Relaxed structures from a DFT study of these cases:
- an O vacancy with added F near the interface of Al2O3 on As-terminated In0.5Ga0.5As(001)
- an O vacancy near the interface of Al2O3 on As-terminated In0.5Ga0.5As(001)

They can include metastable forms and reference structures, such as a clean host or a free molecule. Learned potentials proposed many of the starting structures, and made any amorphous part.

A periodic cell (Al58As56FGa24H4In24O81, charge -1), relaxed in r2SCAN:
248
Lattice="11.849 0 0 0 11.7451 0 -0.5169 -0.4714 31.2563" pbc="T T T"
As 0.931 0.74 0.206
As 4.145 4.726 0.187
As 7.972 2.067 0.261
As 8.116 7.738 0.264
As 10.638 4.832 0.419
H 5.248 5.752 0.399
As 0.662 6.496 0.497
As 3.455 9.344 0.646
As 9.598 9.698 0.647
In 11.805 2.75 1.56
In 5.787 8.72 1.551
Ga 2.64 11.468 1.594
In 5.715 2.954 1.665
Ga 8.523 0.004 1.75
Ga 2.625 5.714 1.889
Ga 9.002 5.941 1.872
In 11.693 8.607 1.881
As 4.103 1.31 2.998
As 10.086 1.385 3.113
As 7.38 4.416 3.11
As 4.181 7.191 3.179
As 7.246 10.176 3.208
As 1.419 4.117 3.29
As 1.389 10.136 3.301
As 10.134 7.294 3.519
Ga 8.686 2.833 4.569
In 5.648 11.673 4.632
Ga 2.848 2.726 4.664
In 5.709 5.719 4.687
Ga 2.804 8.642 4.668
In 11.584 11.62 4.668
In 11.718 5.644 4.769
Ga 8.645 8.759 4.764
As 1.42 1.299 6.116
As 7.315 1.369 6.072
As 10.016 4.233 6.149
As 4.12 10.158 6.133
As 4.163 4.205 6.156
As 1.449 7.189 6.159
As 7.278 7.234 6.153
As 10.03 10.187 6.199
Ga 8.66 -0.08 7.592
In 5.758 2.778 7.642
In 11.669 2.778 7.585
Ga 2.789 5.704 7.589
Ga 8.664 5.758 7.589
In 5.708 8.708 7.637
In 11.659 8.661 7.607
Ga 2.753 11.591 7.615
As 1.401 4.272 9.049
As 4.13 1.311 9.086
As 10.051 1.337 9.053
As 7.318 4.304 9.085
As 4.121 7.18 9.053
As 10.028 7.21 9.068
As 1.396 10.135 9.086
As 7.32 10.193 9.072
In 11.639 -0.128 10.54
Ga 2.764 2.811 10.517
Ga 8.711 2.828 10.5
In 11.611 5.704 10.519
Ga 2.754 8.623 10.521
Ga 8.676 8.716 10.539
In 5.741 -0.12 10.59
In 5.689 5.746 10.572
As 1.365 1.395 11.975
As 7.353 1.421 11.995
As 4.108 4.244 12.039
As 10.064 4.213 12.02
As 1.346 7.171 11.969
As 7.294 7.239 11.992
As 4.162 10.06 11.958
As 10.054 10.171 12.023
Ga 2.776 -0.151 13.275
Ga 8.649 5.712 13.381
Ga 8.738 -0.006 13.463
In 5.786 2.853 13.545
Ga 2.65 5.678 13.457
In -0.212 8.647 13.474
In -0.191 2.801 13.594
In 5.738 8.67 13.571
As 4.129 1.248 14.751
As 9.949 7.146 14.849
As 1.391 10.254 14.761
As 3.978 7.154 14.873
As 7.392 10.296 14.876
As 7.309 4.44 15.027
As 10.083 1.36 15.129
As 1.367 4.263 15.113
Ga 2.828 8.892 16.228
Ga 8.75 8.784 16.291
In 5.603 -0.178 16.368
Ga 2.787 2.537 16.377
Ga 8.661 2.951 16.478
In 5.485 5.769 16.507
In 11.501 5.791 16.47
In -0.126 -0.228 16.562
As 0.734 7.99 17.463
As 6.563 7.99 17.495
As 4.573 3.595 17.649
As 2.087 0.56 17.695
H 8.383 0.36 17.777
As 7.27 1.396 17.793
As 4.632 9.611 17.827
As 10.615 9.475 17.884
As 9.964 4.521 18.231
H 1.061 7.714 18.918
Al 3.033 3.978 19.369
O 1.405 4.709 19.636
O 9.64 -0.214 19.738
Al -0.148 3.774 19.823
O 6.872 5.925 19.817
O -0.004 1.99 19.91
Al 6.913 7.868 19.901
Al 1.585 1.085 19.991
Al 8.625 5.736 19.974
Al 7.401 1.777 20.24
O 6.952 9.648 20.174
O 2.794 2.458 20.336
O 4.554 0.353 20.397
O 8.783 7.512 20.385
Al 10.403 1.104 20.491
O 9.085 2.346 20.537
O 3.81 5.19 20.512
Al 8.366 10.688 20.5
Al 5.674 10.847 20.708
O 6.011 2.788 20.773
Al 4.402 1.952 20.888
Al 5.458 5.772 20.872
O 7.172 0.18 20.995
Al 2.09 5.864 20.954
O 5.445 7.545 21.067
O 1.205 -0.068 21.244
O 2.638 7.516 21.403
O 11.1 3.891 21.534
O 0.302 6.484 21.536
O 8.741 4.996 21.605
Al 9.907 8.259 21.628
O -0.254 8.963 21.799
O 9.171 9.885 21.855
Al 9.317 3.351 22.016
Al 4.147 8.323 22.033
O 4.773 10.032 22.059
O 10.571 0.811 22.27
O 1.8 4.752 22.305
Al 0.725 10.449 22.333
O 6.248 5.173 22.393
Al 1.098 7.889 22.362
Al 6.103 3.381 22.511
O 4.29 2.723 22.553
Al 0.084 5.069 22.558
O 7.762 2.63 22.679
Al 7.923 5.94 22.921
O 9.355 7.18 22.968
O 1.997 9.422 23.009
Al 2.804 3.604 23.135
Al 9.794 10.896 23.167
Al -0.344 1.94 23.326
O 1.314 2.582 23.428
Al 4.803 10.987 23.609
O 5.888 0.798 23.7
O 10.127 3.045 23.663
F 3.71 5.067 23.738
O 4.162 7.753 23.746
O -0.392 10.731 23.774
O 8.507 0.045 23.956
Al 7.489 1.479 23.983
O 1.261 7.333 24.065
O 3.553 0.486 24.187
O 7.141 7.167 24.155
O 11.442 5.229 24.297
O 6.042 3.216 24.352
O 8.319 4.901 24.403
O 6.184 10.085 24.397
Al 4.627 1.918 24.49
O 9.121 9.478 24.516
Al 8.861 7.759 24.587
Al 2.626 8.579 24.562
Al 5.477 7.231 24.804
O 3.229 3.13 24.88
Al 9.977 4.329 24.896
O 3.812 9.957 24.888
O -0.008 1.364 24.984
Al 7.786 10.485 24.961
Al 6.732 4.609 25.186
Al 1.542 2.333 25.305
Al 0.821 6.139 25.3
Al -0.113 -0.318 25.365
O 5.304 5.596 25.51
Al 3.044 -0.334 25.73
Al 3.696 4.705 25.686
O 7.93 1.643 25.78
O 1.364 10.686 25.911
O 2.446 5.862 25.969
O 9.573 7.001 25.951
Al 5.387 9.881 26.011
O 5.003 1.87 26.303
O 0.911 3.601 26.307
O 5.417 8.141 26.342
O 2.269 8.406 26.323
O 2.447 1.211 26.41
O 9.867 3.469 26.436
O 10.342 0.025 26.468
Al 9.57 1.667 26.571
O 7.19 10.303 26.604
Al 6.604 2.261 26.789
O 6.915 4.007 26.801
O 0.291 6.725 26.897
O 4.447 11.073 26.93
Al 10.583 7.561 27.247
O 11.164 9.251 27.279
Al 1.158 9.523 27.331
O 3.584 3.877 27.415
Al 3.55 2.056 27.541
Al 2.162 6.948 27.482
Al 1.112 3.651 28.015
Al 10.671 10.836 27.988
Al 5.241 7.614 28.052
O 9.418 1.921 28.349
Al 9.716 3.703 28.285
O 3.862 6.529 28.25
Al 7.738 10.013 28.268
Al 6.79 4.825 28.356
O 6.619 6.561 28.439
O 8.431 8.45 28.374
O 0.513 11.136 28.364
O 6.94 1.966 28.457
O 1.905 2.17 28.686
O 11.36 4.105 28.723
O 1.695 5.307 28.695
O 1.788 8.431 28.664
O 9.101 11.102 28.744
Al 4.783 11.201 28.684
O 8.497 4.905 28.779
O 10.356 6.76 28.84
O 4.728 9.132 28.829
O 4.481 1.327 28.926
Al 3.663 4.876 28.931
O 6.586 11.138 29.047
Al 8.455 6.845 29.1
Al 8.056 0.785 29.23
O 5.47 4.072 29.236
O 3.009 11.027 29.226
Al 1.6 0.469 29.34
Al -0.068 5.743 29.341
Al 3.075 9.257 29.591
Al 5.706 2.331 29.711
H 9.502 9.431 30.475

A periodic cell (Al58As56FGa24H4In24O81, charge -1), relaxed in r2SCAN:
248
Lattice="11.849 0 0 0 11.7451 0 -0.5169 -0.4714 31.2563" pbc="T T T"
As 0.974 0.741 0.241
As 8.006 2.075 0.214
As 4.221 4.72 0.206
As 8.106 7.746 0.237
As 10.651 4.797 0.36
As 0.684 6.47 0.373
H 5.326 5.733 0.462
As 9.622 9.673 0.64
As 3.51 9.359 0.674
In 11.807 2.754 1.568
In 5.803 8.703 1.605
Ga 2.664 11.455 1.643
Ga 8.544 -0.007 1.719
In 5.736 2.929 1.656
Ga 2.614 5.71 1.828
Ga 9.027 5.901 1.826
In 11.735 8.528 1.83
As 4.12 1.3 3.008
As 10.089 1.368 3.099
As 7.395 4.393 3.092
As 4.168 7.153 3.172
As 7.275 10.175 3.206
As 1.431 4.122 3.272
As 1.375 10.089 3.286
As 10.134 7.27 3.479
Ga 8.684 2.811 4.558
In 5.649 11.643 4.631
In 11.574 11.581 4.646
Ga 2.84 2.716 4.652
In 11.705 5.623 4.748
In 5.701 5.677 4.666
Ga 2.794 8.609 4.656
Ga 8.654 8.73 4.747
As 1.404 1.274 6.087
As 7.308 1.348 6.061
As 10.006 4.212 6.135
As 1.429 7.166 6.147
As 7.263 7.209 6.121
As 4.104 10.13 6.117
As 4.15 4.183 6.152
As 10.021 10.161 6.189
Ga 8.641 -0.108 7.58
In 5.738 2.744 7.63
In 11.649 2.744 7.563
Ga 2.763 5.68 7.578
Ga 8.636 5.732 7.566
In 11.639 8.632 7.599
In 5.687 8.671 7.613
Ga 2.729 11.565 7.59
As 10.025 1.314 9.039
As 1.369 4.243 9.028
As 4.092 7.159 9.039
As 9.991 7.187 9.045
As 7.289 10.163 9.048
As 4.1 1.279 9.064
As 7.288 4.281 9.066
As 1.368 10.117 9.069
In 11.605 -0.155 10.529
Ga 2.729 2.778 10.492
Ga 8.677 2.804 10.482
In 11.561 5.67 10.489
Ga 2.718 8.602 10.506
Ga 8.633 8.686 10.52
In 5.644 5.707 10.554
In 5.701 11.584 10.567
As 1.295 7.139 11.931
As 1.325 1.379 11.957
As 7.304 1.393 11.961
As 4.057 4.207 12.021
As 10.018 4.192 12.007
As 7.245 7.203 11.971
As 4.116 10.04 11.952
As 10.004 10.146 11.999
Ga 2.732 -0.16 13.267
Ga 8.687 -0.022 13.433
Ga 2.566 5.628 13.423
Ga 8.585 5.678 13.372
In 11.581 8.607 13.435
In 5.735 2.808 13.521
In 11.622 2.79 13.577
In 5.671 8.611 13.55
As 1.323 10.228 14.711
As 4.057 1.256 14.765
As 3.892 7.084 14.832
As 9.904 7.107 14.824
As 7.326 10.262 14.817
As 7.25 4.383 15.018
As 10.024 1.362 15.084
As 1.29 4.258 15.134
Ga 2.712 8.821 16.16
Ga 8.724 8.783 16.219
In 5.537 -0.223 16.316
Ga 2.705 2.537 16.412
In -0.206 -0.24 16.487
Ga 8.635 2.94 16.504
In 5.38 5.665 16.464
In 11.383 5.758 16.524
As 6.471 7.924 17.31
As 0.625 7.987 17.456
H 8.384 0.226 17.573
As 1.977 0.55 17.665
As 7.286 1.261 17.716
As 4.535 9.535 17.705
As 4.461 3.579 17.76
As 10.524 9.505 17.834
As 9.807 4.537 18.292
H 0.974 7.768 18.913
Al 2.986 4.083 19.521
Al 6.245 7.97 19.674
O 9.477 -0.176 19.782
O 1.309 4.726 19.812
Al 1.459 1.106 19.936
Al -0.272 3.82 19.887
O -0.11 2.022 19.962
Al 7.466 1.522 20.149
Al 8.541 5.938 20.119
O 6.788 6.313 20.124
O 6.864 9.554 20.147
O 4.432 0.142 20.172
O 9.345 7.443 20.322
O 2.688 2.449 20.351
Al 10.307 1.114 20.53
Al 8.336 10.514 20.534
O 9.015 2.365 20.564
Al 4.31 1.748 20.669
O 5.986 2.297 20.7
O 3.693 5.288 20.689
Al 5.633 10.799 20.727
O 4.929 7.764 20.888
O 7.153 0.013 21.059
Al 1.996 5.865 21.131
O 1.213 -0.042 21.219
Al 5.357 6.041 21.263
O 2.423 7.535 21.499
O 10.997 3.961 21.6
F 5.854 4.427 21.705
O 8.531 5.092 21.733
Al 10.057 8.211 21.669
O 0.225 6.463 21.793
O -0.2 9.048 21.904
O 9.2 9.807 21.894
Al 9.184 3.449 22.022
Al 3.819 8.531 22.092
O 4.722 10.133 22.124
O 10.488 0.759 22.287
O 4.146 2.481 22.423
Al 6.008 2.859 22.41
Al 0.823 10.501 22.354
O 1.807 4.709 22.545
Al 1.008 7.901 22.533
O 7.755 2.574 22.714
Al 0.031 5.018 22.731
Al 2.611 3.217 22.925
O 6.177 6.427 22.913
O 2.114 9.449 23
Al 7.953 6.205 23.102
O 9.454 7.245 23.081
Al 9.869 10.831 23.181
Al 11.312 1.849 23.422
O 1.18 2.318 23.474
O 5.916 0.936 23.609
Al 4.836 11.077 23.631
O 10.036 3.058 23.676
O 4.038 7.792 23.749
O -0.266 10.887 23.793
O 8.549 -0.043 23.971
Al 7.597 1.394 23.979
O 3.598 0.553 24.215
O 5.866 3.334 24.171
O 1.054 7.558 24.28
O 8.245 4.958 24.445
O 11.391 5.189 24.445
O 6.211 10.195 24.402
Al 4.603 2.028 24.491
Al 5.581 7.235 24.55
O 9.357 9.542 24.603
O 3.162 3.365 24.682
O 7.451 7.391 24.72
Al 9.168 7.819 24.747
Al 2.635 8.617 24.654
Al 9.868 4.322 24.921
O 3.82 10.017 24.903
Al 6.555 4.665 25.043
Al 7.858 10.369 24.961
O -0.287 1.481 25.19
O 5.067 5.616 25.307
Al -0.117 -0.287 25.448
Al 1.455 2.39 25.352
Al 0.453 6.401 25.538
Al 3.084 -0.276 25.741
O 8.01 1.685 25.736
Al 3.512 4.785 25.808
O 10.283 7.117 25.895
O 2.233 5.944 25.983
Al 5.396 9.863 25.992
O 1.396 10.778 25.975
O 5.331 8.122 26.227
O 2.498 1.32 26.342
O 5.044 1.945 26.252
O 0.935 3.576 26.444
O 2.264 8.49 26.403
Al 9.743 1.679 26.506
O 9.846 3.516 26.472
O 10.35 -0.061 26.559
O 7.246 10.188 26.595
Al 6.672 2.319 26.727
O 6.809 4.086 26.674
O 4.508 11.123 26.915
O 3.623 3.895 27.391
O 0.36 6.749 27.419
Al 3.611 2.087 27.533
Al 2.229 7.051 27.528
O 11.281 9.328 27.5
Al 1.248 9.629 27.461
Al 10.493 7.757 27.551
Al 5.258 7.627 27.931
Al 1.15 3.59 28.144
Al 10.784 10.932 28.129
Al 6.783 4.866 28.248
O 3.894 6.525 28.206
O 8.687 8.382 28.17
Al 7.872 9.973 28.226
O 9.536 1.877 28.32
Al 9.742 3.689 28.317
O 7.048 2.033 28.392
O 6.666 6.619 28.356
O 0.647 11.237 28.427
O 2.037 2.141 28.735
O -0.463 4.132 28.73
O 8.47 4.88 28.724
O 1.938 8.524 28.748
Al 4.899 11.244 28.653
O 1.827 5.152 28.826
O 4.841 9.142 28.782
O 9.179 11.061 28.833
O 4.606 1.365 28.869
Al 3.68 4.875 28.951
O 10.287 6.715 28.983
O 6.703 11.144 28.97
Al 0.036 5.833 29.113
Al 8.452 6.801 29.118
Al 8.124 0.79 29.179
O 5.505 4.113 29.19
O 3.166 11.074 29.293
Al 1.743 0.49 29.454
Al 3.245 9.303 29.649
Al 5.812 2.383 29.665
H 9.529 9.41 30.469

A periodic cell (Al58As56FGa24H4In24O81, charge -1), relaxed in r2SCAN:
248
Lattice="11.849 0 0 0 11.7451 0 -0.5169 -0.4714 31.2563" pbc="T T T"
As 0.915 0.721 0.242
As 4.138 4.701 0.242
As 7.969 2.072 0.267
As 8.106 7.712 0.274
As 10.626 4.819 0.423
H 5.241 5.726 0.457
As 0.645 6.488 0.506
As 3.47 9.35 0.661
As 9.586 9.678 0.655
In 11.786 2.743 1.578
In 5.793 8.7 1.568
Ga 2.64 11.459 1.622
In 5.719 2.927 1.695
Ga 8.518 -0.011 1.752
Ga 2.603 5.704 1.914
Ga 8.991 5.923 1.883
In 11.678 8.593 1.897
As 4.101 1.291 3.021
As 10.075 1.367 3.124
As 7.377 4.399 3.13
As 4.171 7.177 3.191
As 7.245 10.162 3.22
As 1.405 4.1 3.308
As 1.382 10.116 3.313
As 10.125 7.272 3.532
Ga 8.679 2.811 4.587
In 5.645 11.647 4.65
Ga 2.84 2.708 4.679
In 5.7 5.702 4.699
Ga 2.796 8.624 4.682
In 11.577 11.6 4.678
In 11.707 5.626 4.788
Ga 8.639 8.739 4.776
As 1.415 1.274 6.125
As 7.311 1.345 6.085
As 4.115 10.134 6.147
As 4.16 4.182 6.165
As 10.011 4.208 6.165
As 1.445 7.167 6.17
As 7.272 7.212 6.163
As 10.027 10.163 6.208
Ga 8.657 -0.107 7.603
In 11.666 2.751 7.597
Ga 2.785 5.678 7.598
Ga 8.657 5.733 7.6
In 11.654 8.637 7.618
In 5.703 8.682 7.649
Ga 2.748 11.566 7.625
In 5.753 2.753 7.652
As 4.128 1.283 9.093
As 10.05 1.307 9.062
As 1.401 4.242 9.055
As 7.315 4.277 9.094
As 4.12 7.148 9.061
As 10.025 7.183 9.075
As 1.394 10.107 9.095
As 7.319 10.165 9.079
Ga 2.765 2.781 10.525
Ga 8.71 2.798 10.505
In 11.609 5.673 10.522
Ga 2.752 8.588 10.525
Ga 8.673 8.686 10.547
In 5.739 -0.15 10.597
In 11.638 -0.158 10.551
In 5.687 5.716 10.584
As 1.368 1.364 11.979
As 7.354 1.391 11.998
As 4.111 4.21 12.048
As 10.066 4.181 12.021
As 1.348 7.133 11.971
As 7.297 7.205 12.002
As 4.165 10.02 11.957
As 10.053 10.137 12.029
Ga 2.778 -0.193 13.269
Ga 8.657 5.677 13.387
Ga 8.738 -0.036 13.464
Ga 2.65 5.643 13.463
In -0.216 8.603 13.474
In -0.186 2.774 13.596
In 5.792 2.82 13.555
In 5.737 8.633 13.58
As 4.137 1.201 14.742
As 1.387 10.214 14.748
As 3.978 7.113 14.881
As 9.959 7.1 14.859
As 7.395 10.262 14.874
As 7.32 4.406 15.035
As 10.085 1.334 15.123
As 1.369 4.23 15.121
Ga 2.827 8.864 16.222
Ga 8.749 8.744 16.283
In 5.613 -0.21 16.373
Ga 2.786 2.482 16.36
Ga 8.672 2.919 16.492
In 5.487 5.721 16.514
In 11.511 5.754 16.5
In -0.138 11.478 16.541
As 0.732 7.97 17.466
As 6.56 7.959 17.489
As 4.589 3.52 17.622
As 2.08 0.498 17.665
H 8.415 0.311 17.757
As 7.303 1.347 17.802
As 4.628 9.577 17.818
As 10.606 9.449 17.875
As 9.991 4.493 18.273
H 1.061 7.71 18.925
Al 3.026 3.967 19.307
O 1.407 4.736 19.511
O 9.674 -0.207 19.733
O 6.903 5.935 19.807
O 0.032 1.992 19.922
Al -0.101 3.782 19.893
Al 6.94 7.872 19.892
Al 1.586 1.039 19.951
Al 8.652 5.734 19.973
O 2.82 2.404 20.246
O 6.986 9.65 20.162
O 4.604 0.323 20.338
Al 7.469 1.768 20.251
O 3.855 5.24 20.353
O 8.807 7.512 20.38
Al 10.444 1.101 20.497
O 9.148 2.362 20.527
Al 8.402 10.69 20.487
Al 4.454 1.944 20.748
O 6.054 2.786 20.699
Al 5.718 10.84 20.717
Al 5.469 5.787 20.816
Al 2.136 5.836 20.892
O 7.212 0.175 21.01
O 5.475 7.554 21.08
O 1.158 -0.117 21.201
O 2.668 7.485 21.423
O 11.182 3.84 21.646
O 8.739 4.993 21.608
O 0.481 6.333 21.698
Al 9.874 8.251 21.663
O -0.258 8.865 21.832
O 1.999 4.42 21.94
O 9.187 9.893 21.857
Al 9.35 3.365 22.018
Al 4.151 8.328 22.034
O 4.792 10.038 22.063
O 10.537 0.79 22.281
Al 0.7 10.402 22.311
Al 6.123 3.35 22.439
O 6.2 5.151 22.365
Al 1.125 7.833 22.435
O 4.326 2.677 22.465
O 7.766 2.592 22.607
Al 0.345 4.905 22.728
Al 7.889 5.934 22.914
Al 2.736 3.315 22.998
O 9.25 7.204 22.98
O 2.002 9.424 22.993
Al 9.764 10.887 23.194
Al 11.398 1.906 23.369
O 1.25 2.462 23.462
Al 4.81 10.993 23.611
O 5.904 0.772 23.735
O 10.043 3.008 23.706
O 4.102 7.739 23.749
O 11.449 10.75 23.777
O 8.499 0.058 23.994
Al 7.492 1.512 23.983
F 1.698 4.981 24.083
O 3.556 0.529 24.168
O 7.071 7.117 24.212
O 1.203 7.442 24.191
O 6.088 3.167 24.295
O 11.276 5.284 24.323
O 8.25 4.887 24.384
O 6.161 10.056 24.414
Al 4.667 1.935 24.494
O 9.079 9.477 24.519
Al 8.797 7.755 24.619
Al 2.577 8.62 24.601
O 3.332 3.29 24.73
Al 5.395 7.214 24.813
Al 9.9 4.35 24.891
O 3.789 9.988 24.877
Al 7.754 10.495 24.983
O -0.123 1.42 25.083
Al 6.649 4.621 25.121
Al 1.466 2.37 25.326
O 5.119 5.509 25.298
Al 0.874 6.041 25.302
Al -0.154 -0.307 25.382
Al 3.031 -0.292 25.708
O 7.92 1.681 25.791
Al 3.608 4.663 25.887
O 1.348 10.761 25.93
O 9.502 7.035 26.004
Al 5.349 9.872 26.025
O 2.538 5.981 26.094
O 2.463 1.3 26.344
O 4.983 1.932 26.311
O 0.995 3.688 26.335
O 9.85 3.487 26.439
O 5.349 8.114 26.356
O 2.284 8.511 26.389
O 10.286 -0.014 26.473
Al 9.581 1.674 26.549
O 7.146 10.295 26.624
Al 6.597 2.313 26.79
O 6.809 4.081 26.766
O 0.321 6.695 26.917
O 4.422 11.112 26.919
Al 10.625 7.537 27.222
O 11.162 9.245 27.287
Al 1.148 9.584 27.37
O 3.559 3.865 27.51
Al 2.165 7.038 27.516
Al 3.531 2.047 27.577
Al 10.627 10.817 27.997
Al 1.11 3.659 28.067
Al 5.229 7.635 28.092
O 9.419 1.924 28.335
Al 9.701 3.71 28.275
Al 7.693 10.046 28.297
Al 6.765 4.833 28.364
O 3.847 6.568 28.362
O 6.603 6.568 28.428
O 0.469 11.149 28.38
O 6.94 2.044 28.462
O 8.35 8.487 28.457
O 1.873 2.136 28.677
O 11.343 4.113 28.72
O 1.757 8.466 28.712
Al 4.763 11.224 28.682
O 8.477 4.905 28.763
O 1.696 5.275 28.782
O 10.339 6.773 28.829
O 4.722 9.179 28.827
O 9.072 11.119 28.764
O 4.479 1.343 28.942
Al 3.623 4.913 29.03
O 6.558 11.203 29.043
Al 8.441 6.857 29.087
Al 8.049 0.828 29.22
O 2.98 11.047 29.217
O 5.453 4.103 29.274
Al -0.083 5.755 29.345
Al 1.555 0.461 29.377
Al 3.068 9.281 29.614
Al 5.7 2.359 29.731
H 9.495 9.406 30.484

A periodic cell (Al58As56FGa24H4In24O81, charge -1), relaxed in r2SCAN:
248
Lattice="11.849 0 0 0 11.7451 0 -0.5169 -0.4714 31.2563" pbc="T T T"
As 0.9 0.701 0.239
As 7.954 2.044 0.275
As 4.124 4.703 0.255
As 8.099 7.691 0.276
As 10.617 4.812 0.435
H 5.232 5.723 0.465
As 0.636 6.478 0.513
As 3.45 9.32 0.645
As 9.573 9.664 0.656
In 11.783 2.729 1.574
In 5.783 8.685 1.551
Ga 2.629 11.436 1.608
In 5.71 2.917 1.698
Ga 8.509 11.717 1.759
Ga 2.594 5.703 1.925
Ga 8.98 5.919 1.89
In 11.668 8.588 1.895
As 4.089 1.278 3.015
As 10.068 1.358 3.124
As 7.37 4.39 3.133
As 4.166 7.176 3.196
As 7.228 10.148 3.218
As 1.396 4.09 3.31
As 1.377 10.107 3.313
As 10.121 7.267 3.536
Ga 8.676 2.805 4.586
In 5.638 11.644 4.646
Ga 2.835 2.7 4.676
In 5.696 5.699 4.699
Ga 2.793 8.621 4.685
In 11.575 11.597 4.676
In 11.703 5.621 4.788
Ga 8.632 8.735 4.773
As 1.411 1.272 6.128
As 7.306 1.34 6.085
As 4.155 4.177 6.163
As 10.006 4.205 6.166
As 1.442 7.162 6.172
As 7.269 7.21 6.165
As 4.111 10.134 6.15
As 10.023 10.161 6.206
Ga 8.656 -0.107 7.601
In 11.665 2.754 7.597
Ga 2.785 5.675 7.597
Ga 8.656 5.734 7.6
In 11.652 8.637 7.614
In 5.704 8.684 7.649
Ga 2.747 11.568 7.627
In 5.752 2.754 7.65
As 4.128 1.287 9.096
As 10.048 1.31 9.061
As 1.401 4.245 9.059
As 7.313 4.278 9.094
As 4.12 7.148 9.059
As 10.025 7.185 9.076
As 1.392 10.108 9.093
As 7.32 10.167 9.082
In 11.638 -0.153 10.546
Ga 2.767 2.787 10.528
Ga 8.71 2.803 10.503
In 11.614 5.682 10.524
Ga 2.753 8.591 10.52
Ga 8.677 8.692 10.548
In 5.742 -0.143 10.597
In 5.691 5.723 10.582
As 1.369 1.366 11.978
As 7.356 1.398 12.001
As 10.068 4.187 12.018
As 1.348 7.148 11.975
As 7.3 7.214 12.003
As 4.168 10.02 11.951
As 10.059 10.144 12.032
As 4.116 4.221 12.051
Ga 2.781 -0.194 13.26
Ga 8.665 5.687 13.382
Ga 8.744 -0.028 13.463
Ga 2.659 5.662 13.46
In -0.204 8.625 13.485
In -0.187 2.779 13.59
In 5.796 2.831 13.559
In 5.744 8.647 13.581
As 4.132 1.203 14.728
As 1.399 10.235 14.77
As 3.984 7.134 14.886
As 9.96 7.118 14.858
As 7.401 10.278 14.879
As 7.331 4.425 15.034
As 10.096 1.335 15.129
As 1.37 4.245 15.104
Ga 2.845 8.882 16.237
Ga 2.775 2.495 16.331
Ga 8.757 8.762 16.289
In 5.614 -0.19 16.37
Ga 8.681 2.925 16.476
In 5.489 5.734 16.515
In 11.524 5.778 16.48
In -0.12 -0.247 16.572
As 0.748 7.983 17.474
As 6.567 7.974 17.489
As 4.609 3.496 17.556
As 2.086 0.557 17.704
H 8.4 0.354 17.791
As 7.285 1.39 17.802
As 4.648 9.601 17.834
As 10.618 9.459 17.887
As 10.05 4.513 18.284
H 1.069 7.698 18.931
Al 3.107 3.943 19.284
O 9.674 -0.17 19.707
O 1.511 4.667 19.754
O 6.97 5.928 19.772
Al -0.077 3.806 19.923
Al 6.989 7.887 19.881
Al 1.589 1.063 20.008
O 0.035 2.02 19.973
Al 8.707 5.747 19.987
O 3.936 5.351 20.115
O 7.004 9.668 20.156
Al 7.425 1.806 20.252
O 2.825 2.461 20.343
O 4.556 0.33 20.437
O 8.838 7.534 20.376
Al 10.424 1.134 20.493
O 9.115 2.393 20.53
Al 8.407 10.725 20.468
Al 5.717 10.854 20.715
O 5.993 2.777 20.771
Al 5.529 5.783 20.759
Al 4.397 1.923 20.942
Al 2.31 5.917 20.876
O 7.205 0.199 20.984
O 5.549 7.546 21.067
O 1.121 -0.165 21.165
O 2.732 7.585 21.353
O 11.188 3.903 21.641
O 8.774 5.015 21.635
O 0.671 6.239 21.695
Al 9.865 8.29 21.674
O -0.241 8.793 21.834
O 9.219 9.944 21.838
Al 9.334 3.361 22.042
Al 4.236 8.323 22.02
O 4.832 10.024 22.067
F 3.066 4.97 22.245
O 10.517 0.854 22.278
O 6.211 5.159 22.339
Al 0.694 10.375 22.309
Al 1.195 7.816 22.417
Al 6.099 3.372 22.492
O 4.275 2.713 22.599
O 7.772 2.625 22.653
Al -0.019 5.085 22.829
Al 7.875 5.948 22.927
O 9.244 7.227 22.974
O 1.981 9.413 23.022
Al 2.632 3.541 23.161
Al 9.765 10.947 23.184
Al -0.348 1.946 23.304
O 1.414 2.245 23.281
Al 4.813 10.986 23.614
O 5.888 0.788 23.68
O 10.143 3.09 23.696
O 4.139 7.721 23.72
O 11.445 10.769 23.748
O 1.342 4.629 23.836
O 8.486 0.077 23.996
Al 7.46 1.515 23.998
O 1.292 7.326 24.13
O 3.569 0.486 24.183
O 7.075 7.139 24.188
O 6.084 3.161 24.333
O 8.218 4.884 24.401
O 11.036 5.525 24.389
O 6.169 10.081 24.421
Al 4.62 1.935 24.452
O 9.085 9.494 24.503
Al 8.795 7.773 24.625
Al 2.595 8.571 24.581
O 3.297 3.291 24.826
Al 5.412 7.202 24.808
Al 9.853 4.361 24.936
O 3.797 9.949 24.878
O -0.062 1.45 25.011
Al 7.764 10.501 24.99
Al 6.655 4.595 25.172
Al 0.912 5.865 25.193
Al -0.119 -0.263 25.344
Al 1.51 2.39 25.277
O 5.15 5.504 25.329
Al 3.028 -0.32 25.705
O 7.895 1.66 25.808
O 1.341 10.736 25.918
Al 3.672 4.638 25.952
O 2.542 5.903 26.005
Al 5.349 9.858 26.021
O 9.393 7.081 26.07
O 2.444 1.276 26.334
O 4.958 1.906 26.298
O 0.949 3.66 26.335
O 5.357 8.1 26.348
O 10.324 0.019 26.449
O 2.271 8.466 26.352
O 9.815 3.472 26.462
Al 9.545 1.663 26.579
O 7.149 10.279 26.627
Al 6.561 2.276 26.804
O 6.793 4.043 26.808
O 0.332 6.628 26.822
O 4.414 11.084 26.925
Al 10.657 7.482 27.173
O 11.152 9.207 27.25
Al 1.133 9.545 27.336
Al 2.127 6.98 27.435
O 3.556 3.827 27.548
Al 3.509 2.005 27.574
Al 10.619 10.784 27.953
Al 1.079 3.618 28.061
Al 5.213 7.601 28.076
Al 9.683 3.691 28.306
O 3.828 6.517 28.296
Al 7.674 10.026 28.304
O 9.394 1.91 28.36
Al 6.749 4.806 28.401
O 6.585 6.539 28.43
O 0.453 11.102 28.371
O 6.913 1.998 28.471
O 8.307 8.477 28.523
O 1.848 2.098 28.673
O 11.328 4.079 28.743
O 1.736 8.413 28.669
O 9.062 11.106 28.721
Al 4.742 11.185 28.69
O 8.465 4.889 28.784
O 1.674 5.243 28.767
O 10.354 6.744 28.796
O 4.695 9.135 28.823
O 4.454 1.307 28.946
Al 3.591 4.893 29.043
Al 8.442 6.834 29.068
O 6.538 11.169 29.059
Al 8.034 0.797 29.227
O 2.956 11.004 29.21
O 5.443 4.068 29.308
Al 1.532 0.42 29.363
Al -0.089 5.724 29.355
Al 3.033 9.232 29.586
Al 5.677 2.32 29.738
H 9.474 9.399 30.484
